Relaxed point defects in GeMg2O4 (Fd-3m)

Each is one defect in a periodic cell, named by the atoms that it adds and removes. Nearby atoms may have rearranged, and its site needn't be the most stable one. Unless it was free, the lattice is the bulk crystal's, which may come from another functional.

O in place of one Mg atom (Ge12Mg23O49, charge -2), loosely relaxed in r2SCAN:
84
Lattice="-8.2476 -4.1238 4.1238 -4.1238 4.1238 8.2476 -4.1238 8.2476 -4.1238" pbc="T T T"
Mg -4.169 6.114 -2.143
O -6.219 6.231 -2.039
O -6.124 8.271 -0.052
O -4.123 2.039 0.029
Mg -2.056 2.096 0.02
O -10.314 4.135 -0.006
Mg -8.277 4.137 0.029
O -6.226 4.139 0.041
O -8.238 6.185 -0.014
Mg -6.177 6.203 -0.002
O -4.139 6.214 -0.024
Ge -7.174 9.337 0.946
Ge -7.26 1.052 1.028
Ge -11.335 5.172 1.039
O -8.271 8.319 1.791
O -10.317 2.064 2.042
Mg -4.125 2.097 2.045
O -4.129 4.143 2.034
Mg -8.224 6.332 2.034
O -8.256 0.008 2.088
O -4.118 0.038 2.09
Mg -2.041 0.021 2.052
O -6.194 2.078 2.061
O -2.05 2.088 2.061
O -12.38 4.129 2.05
Mg -6.21 4.146 2.079
O -8.25 4.162 2.051
O -10.309 6.218 2.061
O -6.168 6.185 2.052
Mg -10.207 8.319 2.162
Ge -5.159 -1 3.124
Ge -9.293 3.119 3.079
Ge -5.12 7.233 3.075
O -8.294 7.007 3.848
O -4.094 2.141 4.046
O -8.253 -2.042 4.117
O -10.287 0.009 4.11
Mg -8.251 0.03 4.119
O -6.219 0.028 4.126
Mg -6.154 2.045 4.121
O -8.233 2.1 4.132
Mg -12.343 4.138 4.088
O -10.358 4.101 4.119
O -6.095 4.073 4.138
Mg -4.074 4.142 4.093
O -12.352 6.19 4.128
O -10.547 8.32 4.11
O -5.969 8.301 4.138
O -8.236 10.403 4.127
Mg -10.25 6.361 4.159
O -8.374 5.605 4.341
Ge -11.343 1.053 5.112
Ge -11.416 9.326 5.201
Ge -7.071 4.96 5.333
O -12.33 4.134 6.139
O -14.408 6.233 6.146
Mg -6.272 8.225 6.091
O -8.237 0.021 6.154
Mg -8.249 2.027 6.226
O -10.309 2.068 6.181
O -6.195 2.119 6.17
Mg -10.284 4.145 6.153
O -4.124 4.167 6.161
Mg -12.368 6.199 6.189
O -10.328 6.196 6.211
O -6.143 6.174 6.223
O -12.421 8.265 6.247
O -8.226 4.018 6.31
O -8.238 8.271 6.355
Ge -9.237 -1.007 7.218
Ge -5.135 3.112 7.234
Ge -9.293 7.232 7.255
O -12.341 2.042 8.244
Mg -10.326 2.094 8.243
O -10.337 4.143 8.244
O -6.207 4.166 8.246
Mg -14.505 6.127 8.199
O -12.385 6.231 8.24
O -10.28 0.032 8.251
O -8.323 2.125 8.288
Mg -8.277 4.13 8.306
Mg -10.316 0.023 10.327
Mg -12.351 2.095 10.312
O -10.313 2.089 10.316

O in place of one Mg atom (Ge12Mg23O49, charge -4), loosely relaxed in r2SCAN:
84
Lattice="-8.2476 -4.1238 4.1238 -4.1238 4.1238 8.2476 -4.1238 8.2476 -4.1238" pbc="T T T"
Mg -4.169 6.087 -2.152
O -6.228 6.164 -2.065
Mg -6.128 8.274 -2.07
O -6.034 8.211 -0.09
Mg -2.031 2.091 0.045
O -10.326 4.066 -0.002
O -8.203 6.047 -0.031
Mg -6.202 6.176 0.019
O -4.144 6.173 -0.021
O -4.094 2.054 0.068
Mg -8.296 4.092 0.075
O -6.211 4.11 0.074
Ge -7.111 9.328 0.819
Ge -11.34 5.128 1.031
Ge -7.246 1.052 1.055
O -8.347 8.175 1.124
O -8.222 4.037 2.019
O -12.373 4.067 2.044
O -4.116 4.167 2.049
O -10.338 6.165 2.034
O -8.287 0.002 2.065
O -4.071 0.061 2.149
O -10.313 2.03 2.058
O -6.162 2.071 2.067
Mg -4.063 2.125 2.07
O -1.977 2.129 2.114
Mg -6.221 4.147 2.127
O -6.153 6.202 2.084
Mg -10.145 8.308 2.224
Mg -8.172 6.498 2.328
Ge -9.274 3.11 3.096
Ge -5.081 7.228 3.098
Ge -5.073 -0.948 3.304
O -8.855 7.831 3.513
O -4.044 2.212 4.029
O -11.243 8.175 4.025
O -8.267 -2.081 4.104
O -10.306 0.002 4.083
Mg -8.275 0.034 4.096
O -6.331 0.056 4.065
Mg -6.124 2.035 4.146
O -10.351 4.037 4.148
Mg -12.295 4.093 4.073
Mg -4.029 4.167 4.104
O -8.26 5.535 4.11
O -6.024 8.244 4.128
O -8.226 10.477 4.146
O -8.218 2.097 4.153
O -6.027 4.042 4.161
O -12.401 6.048 4.166
Mg -10.043 6.498 4.196
Ge -11.315 1.052 5.125
Ge -7.129 4.986 5.241
Ge -11.551 9.328 5.26
O -8.303 0.055 6.041
Mg -10.244 4.148 6.148
O -14.436 6.164 6.143
Mg -6.284 8.188 6.086
Mg -8.224 2.035 6.247
O -10.304 2.071 6.208
O -6.167 2.104 6.203
O -12.297 4.11 6.159
O -4.096 4.176 6.168
O -6.15 6.142 6.22
Mg -12.351 6.175 6.168
O -10.286 6.202 6.217
Mg -14.44 8.275 6.242
O -8.209 4.042 6.343
O -12.461 8.211 6.336
O -8.242 8.243 6.346
Ge -5.132 3.143 7.239
Ge -9.068 -0.949 7.296
Ge -9.274 7.227 7.289
Mg -14.522 6.088 8.203
O -12.39 6.174 8.226
O -10.221 0.061 8.298
O -12.302 2.054 8.276
Mg -10.3 2.126 8.308
O -8.341 2.212 8.326
O -10.321 4.168 8.255
Mg -8.267 4.167 8.341
O -6.202 4.176 8.275
Mg -12.325 2.092 10.34
O -10.255 2.129 10.394

O in place of one Mg atom (Ge12Mg23O49, charge +1, atomic moments summing to 0.9 μB), loosely relaxed in r2SCAN:
84
Lattice="-8.2476 -4.1238 4.1238 -4.1238 4.1238 8.2476 -4.1238 8.2476 -4.1238" pbc="T T T"
Mg -4.137 6.234 -2.161
O -6.177 6.169 -2.069
O -4.136 6.132 -0.09
O -4.13 2.04 -0.001
Mg -2.038 2.072 0.022
O -10.324 4.114 -0.001
Mg -8.308 4.126 0.023
O -6.212 4.119 -0.011
O -8.239 6.167 -0.017
Mg -6.197 6.197 -0.022
O -6.173 8.237 -0.036
Ge -7.229 1.026 1.029
Ge -11.331 5.17 1.033
Ge -7.222 9.276 1.001
Mg -10.209 0.032 2.022
O -10.325 2.052 2.033
O -6.188 2.085 2.044
O -2.082 2.074 2.044
O -4.146 4.121 2.042
Mg -8.243 6.281 2.011
O -8.238 8.245 1.988
O -8.212 -0.015 2.09
O -4.123 0.009 2.059
Mg -2.064 0.013 2.05
Mg -4.126 2.06 2.075
O -12.381 4.145 2.061
Mg -6.202 4.134 2.063
O -8.251 4.191 2.098
O -10.287 6.213 2.073
O -6.203 6.169 2.058
Mg -10.224 8.312 2.099
Ge -5.159 -1.022 3.101
Ge -9.287 3.093 3.077
Ge -5.103 7.175 3.054
O -8.244 -2.046 4.123
O -10.323 -0.01 4.071
Mg -8.227 -0.005 4.142
O -6.189 0.012 4.134
Mg -6.183 2.046 4.114
O -8.251 2.063 4.117
O -4.134 2.087 4.095
Mg -12.381 4.106 4.089
O -6.19 4.134 4.117
Mg -4.096 4.113 4.11
O -10.302 4.156 4.109
O -12.409 6.162 4.124
Mg -10.418 6.212 4.08
O -10.51 8.224 4.109
O -5.997 8.255 4.141
O -8.271 10.358 4.127
O -8.274 6.275 4.33
O -8.266 7.717 4.653
Ge -11.349 1.017 5.125
Ge -11.423 9.308 5.195
Ge -7.084 5.059 5.311
O -12.356 4.096 6.124
O -10.374 6.143 6.141
O -8.242 8.038 6.091
O -8.234 0.001 6.186
Mg -8.256 2.038 6.186
O -10.315 2.054 6.162
O -6.217 2.101 6.164
Mg -10.332 4.089 6.152
O -8.27 4.119 6.206
O -4.147 4.151 6.16
O -14.443 6.199 6.163
Mg -12.435 6.163 6.174
O -6.143 6.223 6.219
O -12.409 8.231 6.222
Ge -9.29 -1.026 7.212
Ge -5.155 3.1 7.221
Ge -9.433 7.061 7.302
O -10.308 0.015 8.249
O -12.345 2.026 8.246
Mg -10.317 2.061 8.239
O -8.289 2.087 8.242
O -10.317 4.137 8.215
O -6.221 4.156 8.23
Mg -14.531 6.136 8.182
O -12.387 6.191 8.242
Mg -8.262 4.101 8.278
Mg -10.331 -0.003 10.314
Mg -12.327 2.063 10.321
O -10.3 2.061 10.299

O in place of one Mg atom (Ge12Mg23O49, charge -1, atomic moments summing to 0.9 μB), loosely relaxed in r2SCAN:
84
Lattice="-8.2476 -4.1238 4.1238 -4.1238 4.1238 8.2476 -4.1238 8.2476 -4.1238" pbc="T T T"
Mg -4.17 6.118 -2.141
O -6.214 6.218 -2.05
O -4.129 2.033 0.031
Mg -2.057 2.092 0.028
O -10.307 4.135 -0.004
Mg -8.276 4.126 0.02
O -6.232 4.132 0.039
O -8.242 6.175 -0.016
Mg -6.18 6.196 -0.007
O -4.134 6.214 -0.011
O -6.139 8.257 -0.047
Ge -7.248 1.046 1.029
Ge -11.33 5.165 1.039
Ge -7.183 9.314 0.962
O -8.261 8.274 1.843
Mg -2.045 0.015 2.05
O -10.323 2.065 2.047
O -4.131 4.136 2.042
Mg -8.25 6.301 2.002
O -8.25 0.004 2.086
O -4.122 0.027 2.079
O -6.193 2.076 2.065
Mg -4.126 2.081 2.053
O -2.061 2.081 2.057
O -12.373 4.135 2.062
Mg -6.201 4.137 2.061
O -8.247 4.163 2.067
O -10.292 6.217 2.078
O -6.201 6.19 2.075
Mg -10.224 8.324 2.146
Ge -5.157 -1.011 3.11
Ge -9.294 3.105 3.076
Ge -5.104 7.222 3.072
O -8.245 -2.043 4.124
O -10.284 0.004 4.119
Mg -8.245 0.019 4.124
O -6.209 0.019 4.128
Mg -6.164 2.039 4.117
O -8.24 2.092 4.13
O -4.108 2.119 4.066
Mg -12.35 4.126 4.093
O -6.128 4.085 4.125
Mg -4.077 4.13 4.099
O -10.306 4.158 4.124
O -12.385 6.176 4.129
Mg -10.369 6.296 4.123
O -8.254 7.229 4.095
O -10.519 8.271 4.112
O -5.993 8.271 4.137
O -8.239 10.401 4.13
O -8.24 5.856 4.17
Ge -11.342 1.046 5.123
Ge -11.404 9.311 5.187
Ge -7.051 4.985 5.324
O -12.331 4.13 6.139
Mg -6.25 8.248 6.119
O -8.241 0.019 6.162
Mg -8.253 2.037 6.207
O -10.305 2.074 6.177
O -6.2 2.116 6.169
Mg -10.309 4.136 6.17
O -8.246 4.079 6.246
O -4.134 4.168 6.158
O -14.42 6.219 6.154
Mg -12.378 6.195 6.19
O -10.3 6.189 6.175
O -6.151 6.194 6.219
O -12.416 8.255 6.23
O -8.233 8.268 6.375
Ge -9.259 -1.011 7.213
Ge -5.136 3.114 7.233
Ge -9.3 7.222 7.266
O -10.291 0.028 8.247
O -12.337 2.033 8.241
Mg -10.316 2.08 8.244
O -10.328 4.136 8.24
O -6.211 4.168 8.236
Mg -14.51 6.12 8.2
O -12.381 6.215 8.237
O -8.301 2.115 8.263
Mg -8.27 4.128 8.294
Mg -10.32 0.015 10.323
Mg -12.342 2.092 10.313
O -10.312 2.081 10.308

O in place of one Mg atom (Ge12Mg23O49, charge -3, atomic moments summing to 0.9 μB), loosely relaxed in r2SCAN:
84
Lattice="-8.2476 -4.1238 4.1238 -4.1238 4.1238 8.2476 -4.1238 8.2476 -4.1238" pbc="T T T"
Mg -4.171 6.104 -2.145
Mg -6.15 8.268 -2.074
O -6.225 6.215 -2.032
O -6.067 8.257 -0.082
O -4.115 2.044 0.049
Mg -2.052 2.088 0.013
O -10.331 4.099 -0.005
O -8.235 6.139 0.005
Mg -6.193 6.203 0.02
O -4.14 6.205 -0.017
Mg -8.294 4.124 0.055
O -6.225 4.129 0.056
Ge -7.12 9.354 0.873
Ge -7.258 1.051 1.041
Ge -11.335 5.156 1.035
O -8.279 8.273 1.488
O -12.375 4.099 2.039
O -8.238 4.083 2.02
O -4.123 4.152 2.033
O -8.268 0.002 2.082
O -4.104 0.039 2.12
O -10.316 2.049 2.054
O -6.18 2.065 2.067
Mg -4.106 2.106 2.051
O -2.027 2.095 2.069
Mg -6.217 4.137 2.107
O -10.316 6.186 2.054
O -6.155 6.191 2.071
Mg -8.187 6.372 2.22
Mg -10.109 8.289 2.261
Ge -9.277 3.112 3.093
Ge -5.095 7.232 3.083
Ge -5.139 -0.998 3.184
O -8.647 7.572 3.721
O -4.059 2.182 4.023
O -8.261 -2.062 4.11
O -10.288 0.001 4.102
Mg -8.249 0.022 4.122
O -6.256 0.024 4.109
Mg -6.127 2.024 4.147
O -8.224 2.088 4.146
Mg -12.315 4.124 4.076
O -10.35 4.083 4.132
Mg -4.058 4.153 4.093
O -8.263 5.574 4.108
O -12.365 6.14 4.135
O -10.88 8.274 4.092
O -5.988 8.27 4.137
O -8.251 10.398 4.119
O -6.056 4.036 4.154
Mg -10.149 6.373 4.184
Ge -11.329 1.051 5.112
Ge -7.133 4.99 5.238
Ge -11.497 9.354 5.25
O -8.261 0.024 6.115
O -12.314 4.129 6.145
O -14.403 6.215 6.146
Mg -6.277 8.203 6.093
Mg -8.224 2.024 6.243
O -10.303 2.065 6.19
O -6.171 2.084 6.199
Mg -10.264 4.136 6.153
O -4.108 4.166 6.166
O -6.16 6.148 6.21
Mg -12.35 6.203 6.177
O -10.3 6.191 6.216
Mg -14.444 8.268 6.22
O -8.217 4.036 6.315
O -12.452 8.257 6.303
O -8.233 8.27 6.381
Ge -9.186 -0.997 7.231
Ge -5.139 3.13 7.232
Ge -9.288 7.232 7.275
O -10.337 4.152 8.248
Mg -14.515 6.104 8.2
O -12.387 6.205 8.231
O -10.25 0.039 8.266
O -12.321 2.044 8.255
Mg -10.319 2.106 8.264
O -8.347 2.182 8.312
Mg -8.278 4.153 8.312
O -6.205 4.166 8.262
Mg -12.357 2.089 10.319
O -10.301 2.095 10.343

O in place of one Ge atom (Ge11Mg24O49, charge -2), loosely relaxed in r2SCAN:
84
Lattice="-8.2476 -4.1238 4.1238 -4.1238 4.1238 8.2476 -4.1238 8.2476 -4.1238" pbc="T T T"
O -6.212 6.165 -2.056
Mg -4.13 6.172 -2.051
Mg -6.149 8.257 -2.087
Mg -2.052 4.101 -2.044
O -4.12 2.056 0.004
Mg -2.011 2.066 -0.002
O -10.247 4.084 0.049
Mg -8.223 4.13 0.008
O -6.177 4.133 0.002
O -8.228 6.179 -0.003
Mg -6.192 6.213 -0.011
O -4.167 6.186 0.038
O -6.196 8.263 0.015
Ge -7.199 1.058 1.002
Ge -7.224 9.307 1.038
O -10.881 4.709 1.286
O -8.251 0.053 1.993
O -10.314 2.022 2.049
O -6.16 2.083 2.048
O -4.129 -0.008 2.069
Mg -4.119 2.054 2.068
O -2.105 2.059 2.07
O -8.203 4.116 2.052
Mg -6.175 4.128 2.063
O -4.144 4.119 2.095
Mg -8.238 6.189 2.059
O -6.187 6.183 2.059
O -10.163 6.253 2.13
O -8.242 8.263 2.067
O -12.464 3.962 2.169
Ge -9.32 3.123 3.049
Ge -5.185 -1.044 3.117
Ge -5.154 7.222 3.098
O -8.424 -1.858 3.937
O -10.372 0.045 4.125
Mg -8.267 -0.015 4.102
O -6.178 0.056 4.111
O -8.266 2.084 4.105
Mg -6.203 2.074 4.121
O -4.139 2.083 4.12
Mg -12.371 4.126 4.096
O -6.182 4.113 4.11
Mg -4.118 4.124 4.134
O -12.37 6.187 4.139
Mg -10.316 6.169 4.077
O -8.253 6.189 4.117
O -10.325 8.246 4.121
Mg -8.269 8.244 4.113
O -6.199 8.253 4.121
O -8.238 10.289 4.12
O -10.315 4.121 4.154
Ge -7.236 5.141 5.14
Ge -11.366 9.277 5.147
Ge -11.366 1.046 5.181
Mg -6.209 -0.039 6.148
O -6.231 6.189 6.142
O -8.254 0.046 6.189
O -10.322 2.082 6.213
Mg -8.253 2.067 6.17
O -6.185 2.071 6.188
O -12.373 4.141 6.184
Mg -10.314 4.128 6.181
O -8.27 4.11 6.187
O -4.118 4.115 6.161
O -14.431 6.217 6.209
Mg -12.381 6.205 6.166
O -10.316 6.188 6.169
O -12.401 8.248 6.202
O -8.248 8.251 6.169
Ge -9.257 -1.053 7.175
Ge -5.141 3.118 7.241
Ge -9.27 7.215 7.21
O -10.3 -0.01 8.243
Mg -10.309 2.057 8.249
O -8.268 2.07 8.233
O -10.291 4.13 8.222
O -6.231 4.112 8.244
O -12.357 6.211 8.205
O -12.366 2.059 8.252
Mg -8.246 4.121 8.252
Mg -14.427 6.17 8.268
Mg -10.341 0.034 10.343
Mg -12.382 2.08 10.348
O -10.298 2.06 10.276

O in place of one Ge atom (Ge11Mg24O49, charge -4), loosely relaxed in r2SCAN:
84
Lattice="-8.2476 -4.1238 4.1238 -4.1238 4.1238 8.2476 -4.1238 8.2476 -4.1238" pbc="T T T"
O -6.166 6.127 -2.09
Mg -4.109 6.246 -2.093
Mg -6.196 8.205 -2.026
O -10.079 3.856 -0.272
O -8.013 6.144 -0.053
O -4.144 2.023 0.03
Mg -2.064 2.046 0.028
Mg -8.261 4.114 -0.034
O -6.159 4.103 0.006
Mg -6.109 6.188 -0.035
O -6.202 8.226 0.03
O -4.128 6.168 0.058
O -10.187 5.807 0.883
Ge -7.174 1.006 1.031
Ge -7.249 9.259 0.996
O -8.249 0.023 2.024
O -10.308 1.998 2.05
Mg -8.317 6.167 1.976
Mg -10.294 -0.033 2.094
Mg -4.164 1.963 2.119
O -6.183 2.083 2.071
O -2.148 2.054 2.097
O -8.222 4.111 2.07
Mg -6.199 4.121 2.051
O -4.164 4.092 2.109
O -6.187 6.169 2.068
O -8.259 8.251 2.054
O -4.226 -0.087 2.172
O -12.569 3.956 2.223
O -10.254 6.531 2.208
Ge -9.338 3.113 3.04
Ge -5.157 7.212 3.091
Ge -5.347 -1.268 3.398
O -8.502 -1.853 3.94
O -10.386 0.027 4.147
Mg -8.277 -0.029 4.144
O -8.296 2.087 4.124
Mg -6.23 2.088 4.125
O -4.178 2.084 4.134
Mg -12.387 4.139 4.058
O -10.311 4.141 4.139
O -6.205 4.113 4.101
Mg -4.134 4.11 4.135
O -12.365 6.193 4.147
Mg -10.332 6.197 4.097
O -8.269 6.176 4.089
Mg -8.251 8.227 4.101
O -6.195 8.239 4.127
O -10.285 8.264 4.11
O -8.249 10.255 4.095
O -6.237 0.12 4.176
Ge -7.264 5.134 5.133
Ge -11.341 9.281 5.135
Ge -11.371 1.021 5.213
O -4.149 4.118 6.143
O -14.43 6.119 6.121
O -6.262 6.176 6.14
O -12.332 8.207 6.109
O -8.291 0.075 6.21
Mg -6.193 0.161 6.212
O -10.334 2.077 6.237
Mg -8.281 2.091 6.182
O -6.208 2.153 6.208
O -12.364 4.119 6.178
Mg -10.327 4.122 6.187
O -8.293 4.117 6.198
Mg -12.403 6.196 6.185
O -10.3 6.17 6.161
Mg -14.437 8.203 6.171
O -8.237 8.233 6.174
Ge -9.261 -1.075 7.175
Ge -9.265 7.197 7.213
Ge -5.12 3.159 7.286
O -10.321 -0.023 8.227
O -8.27 2.057 8.22
O -10.285 4.083 8.225
O -12.284 6.129 8.208
Mg -14.417 6.179 8.222
O -12.375 2.049 8.258
Mg -10.305 2.036 8.291
O -6.265 4.111 8.269
Mg -8.274 4.071 8.351
O -10.341 2.019 10.295
Mg -12.383 2.044 10.375

O in place of one Ge atom (Ge11Mg24O49, charge -1, atomic moments summing to 0.9 μB), loosely relaxed in r2SCAN:
84
Lattice="-8.2476 -4.1238 4.1238 -4.1238 4.1238 8.2476 -4.1238 8.2476 -4.1238" pbc="T T T"
O -6.22 6.167 -2.037
Mg -4.138 6.153 -2.048
O -4.116 2.052 0.009
Mg -2.043 2.051 0.008
O -10.28 4.103 -0.029
Mg -8.194 4.129 -0.001
O -6.174 4.128 0.008
O -8.242 6.17 0.004
Mg -6.187 6.205 0.002
O -4.149 6.175 0.034
O -6.195 8.253 0.018
O -11.019 4.809 0.861
Ge -7.213 1.051 1.02
Ge -7.215 9.308 1.037
O -8.256 0.03 2.028
O -10.317 2.056 2.038
O -8.238 4.124 2.039
Mg -10.303 -0.011 2.079
O -4.143 -0.004 2.069
Mg -2.087 -0.004 2.055
O -6.175 2.083 2.058
Mg -4.126 2.057 2.07
O -2.092 2.054 2.06
Mg -6.186 4.129 2.069
O -4.14 4.114 2.084
Mg -8.24 6.202 2.068
O -6.192 6.179 2.061
O -8.224 8.283 2.081
O -12.537 3.944 2.211
O -10.145 6.345 2.191
Ge -5.184 -1.044 3.12
Ge -9.303 3.115 3.073
Ge -5.155 7.213 3.097
O -8.379 -1.911 3.968
O -10.331 0.017 4.122
Mg -8.244 0.005 4.12
O -6.184 0.045 4.119
O -8.255 2.076 4.116
Mg -6.192 2.075 4.127
O -4.133 2.083 4.12
Mg -12.364 4.128 4.13
O -10.316 4.124 4.146
O -6.179 4.117 4.118
Mg -4.121 4.12 4.122
O -12.373 6.185 4.144
Mg -10.316 6.179 4.102
O -8.237 6.19 4.14
Mg -8.267 8.239 4.122
O -6.192 8.241 4.134
O -10.316 8.263 4.143
O -8.227 10.303 4.133
Ge -11.347 1.029 5.176
Ge -7.22 5.146 5.161
Ge -11.368 9.281 5.159
O -8.247 0.037 6.18
Mg -6.187 0.009 6.175
O -10.312 2.078 6.203
Mg -8.249 2.068 6.183
O -6.184 2.077 6.191
O -12.371 4.136 6.193
Mg -10.309 4.127 6.182
O -8.262 4.114 6.198
O -4.105 4.121 6.174
O -14.419 6.216 6.207
Mg -12.372 6.195 6.176
O -10.317 6.185 6.182
O -6.197 6.19 6.177
O -12.401 8.24 6.204
O -8.239 8.246 6.18
Ge -9.25 -1.055 7.175
Ge -5.14 3.114 7.241
Ge -9.269 7.211 7.216
O -10.303 -0.007 8.223
Mg -10.31 2.061 8.241
O -8.272 2.072 8.243
O -10.307 4.128 8.234
Mg -14.43 6.132 8.25
O -12.376 6.212 8.225
O -12.363 2.052 8.251
Mg -8.255 4.12 8.255
O -6.22 4.116 8.252
Mg -10.314 0.005 10.253
O -10.309 2.045 10.294
Mg -12.373 2.069 10.309

O in place of one Ge atom (Ge11Mg24O49, charge -3, atomic moments summing to 0.9 μB), loosely relaxed in r2SCAN:
84
Lattice="-8.2476 -4.1238 4.1238 -4.1238 4.1238 8.2476 -4.1238 8.2476 -4.1238" pbc="T T T"
Mg -4.142 6.204 -2.053
Mg -6.176 8.245 -2.053
Mg -2.052 4.092 -2.035
O -6.249 6.16 -2.035
O -10.131 3.95 -0.103
O -4.117 2.055 0.007
Mg -1.995 2.056 0.018
Mg -8.183 4.12 -0.016
O -6.161 4.133 0.004
O -8.235 6.177 -0.003
Mg -6.191 6.23 -0.007
O -6.234 8.264 0.043
O -4.168 6.17 0.066
Ge -7.188 1.047 1.008
Ge -7.236 9.323 1.043
O -10.699 4.5 1.121
O -8.242 0.039 1.993
O -10.319 1.984 2.029
O -6.154 2.086 2.045
O -8.176 4.125 2.028
O -4.149 -0.005 2.075
Mg -4.123 2.056 2.075
O -2.117 2.068 2.076
Mg -6.176 4.138 2.066
O -4.147 4.116 2.105
Mg -8.286 6.204 2.059
O -6.2 6.183 2.063
O -8.234 8.306 2.087
O -10.134 6.396 2.231
O -12.579 3.926 2.253
Ge -9.375 3.179 2.976
Ge -5.201 -1.045 3.138
Ge -5.157 7.213 3.093
O -8.413 -1.849 3.945
O -10.372 0.032 4.135
Mg -8.27 -0.002 4.104
O -6.186 0.079 4.109
O -8.299 2.119 4.068
Mg -6.227 2.09 4.111
O -4.153 2.097 4.12
Mg -12.391 4.136 4.092
O -6.173 4.118 4.114
Mg -4.119 4.122 4.138
Mg -10.325 6.197 4.074
O -8.234 6.188 4.146
Mg -8.283 8.237 4.115
O -6.198 8.231 4.128
O -8.236 10.287 4.117
O -10.329 4.135 4.151
O -12.383 6.202 4.158
O -10.324 8.29 4.156
Ge -11.362 1.039 5.189
Ge -7.229 5.137 5.151
Ge -11.382 9.293 5.155
Mg -6.201 -0.002 6.18
O -8.27 0.074 6.185
O -10.326 2.086 6.22
Mg -8.269 2.084 6.15
O -6.197 2.095 6.185
O -12.373 4.136 6.188
Mg -10.314 4.129 6.168
O -8.271 4.113 6.198
O -4.113 4.115 6.167
O -14.417 6.209 6.193
Mg -12.377 6.202 6.166
O -10.31 6.189 6.173
O -6.219 6.179 6.161
O -12.396 8.236 6.187
O -8.243 8.256 6.174
Ge -9.242 -1.058 7.167
Ge -9.262 7.217 7.207
Ge -5.139 3.122 7.255
O -10.302 -0.008 8.231
Mg -10.309 2.057 8.248
O -8.282 2.082 8.229
O -10.285 4.122 8.219
O -6.239 4.112 8.249
Mg -14.417 6.121 8.242
O -12.328 6.183 8.2
O -12.366 2.056 8.254
Mg -8.248 4.12 8.256
Mg -10.321 0.012 10.308
O -10.298 2.055 10.279
Mg -12.373 2.072 10.362

O in place of one Ge atom (Ge11Mg24O49, charge +1, atomic moments summing to 0.8 μB), loosely relaxed in r2SCAN:
84
Lattice="-8.2476 -4.1238 4.1238 -4.1238 4.1238 8.2476 -4.1238 8.2476 -4.1238" pbc="T T T"
O -6.201 6.15 -2.059
Mg -4.129 6.108 -2.052
O -4.136 2.039 0.019
Mg -2.127 2.056 -0.002
Mg -8.139 4.135 0.001
O -6.154 4.134 0.013
O -8.223 6.181 0.006
Mg -6.16 6.192 -0.007
O -4.129 6.178 0.013
O -6.203 8.246 0.035
O -10.276 4.367 0.233
Ge -7.218 1.05 1.019
O -10.987 5.189 1.047
Ge -7.237 9.287 1.051
O -10.253 6.02 1.878
O -8.264 0.02 2.034
O -2.077 2.037 2.047
O -10.316 2.07 2.031
O -8.223 4.135 2.049
O -6.154 6.171 2.049
O -4.154 -0.004 2.062
Mg -2.142 -0.012 2.07
O -6.188 2.073 2.069
Mg -4.133 2.053 2.074
Mg -6.157 4.118 2.067
O -4.121 4.102 2.075
Mg -8.142 6.184 2.055
O -8.276 8.225 2.077
O -12.569 3.923 2.261
Ge -5.174 -1.044 3.107
Ge -9.29 3.114 3.076
Ge -5.137 7.203 3.098
O -8.43 -1.865 3.931
O -10.323 0.008 4.108
O -6.196 0.003 4.147
Mg -8.259 0.082 4.103
O -8.246 2.093 4.124
Mg -6.19 2.082 4.124
O -4.138 2.068 4.134
O -6.174 4.129 4.115
Mg -4.116 4.114 4.118
O -10.322 4.15 4.115
O -12.345 6.178 4.118
O -8.282 6.179 4.086
O -10.32 8.212 4.097
Mg -8.259 8.232 4.123
O -6.2 8.218 4.125
O -8.215 10.309 4.132
Mg -12.382 4.116 4.199
Mg -10.313 6.175 4.193
Ge -7.233 5.146 5.141
Ge -11.36 9.26 5.143
Ge -11.341 1.024 5.171
O -8.212 -0.005 6.163
Mg -6.185 0.088 6.18
O -10.297 2.072 6.186
Mg -8.247 2.076 6.182
O -6.178 2.097 6.193
O -12.364 4.146 6.21
Mg -10.309 4.12 6.192
O -8.267 4.127 6.188
O -4.08 4.136 6.199
O -14.44 6.211 6.224
Mg -12.38 6.189 6.191
O -10.329 6.182 6.201
O -6.203 6.188 6.165
O -12.401 8.237 6.21
O -8.241 8.219 6.167
Mg -6.185 8.23 6.191
Ge -9.257 -1.061 7.171
Ge -5.135 3.128 7.246
Ge -9.269 7.202 7.226
O -10.294 -0.014 8.21
O -12.346 2.038 8.235
Mg -10.303 2.057 8.232
O -8.259 2.055 8.236
O -10.319 4.12 8.241
Mg -8.262 4.114 8.248
O -12.401 6.23 8.242
O -6.204 4.132 8.265
Mg -14.429 6.093 8.255
Mg -10.303 -0.003 10.206
Mg -12.377 2.071 10.237
O -10.315 2.027 10.314
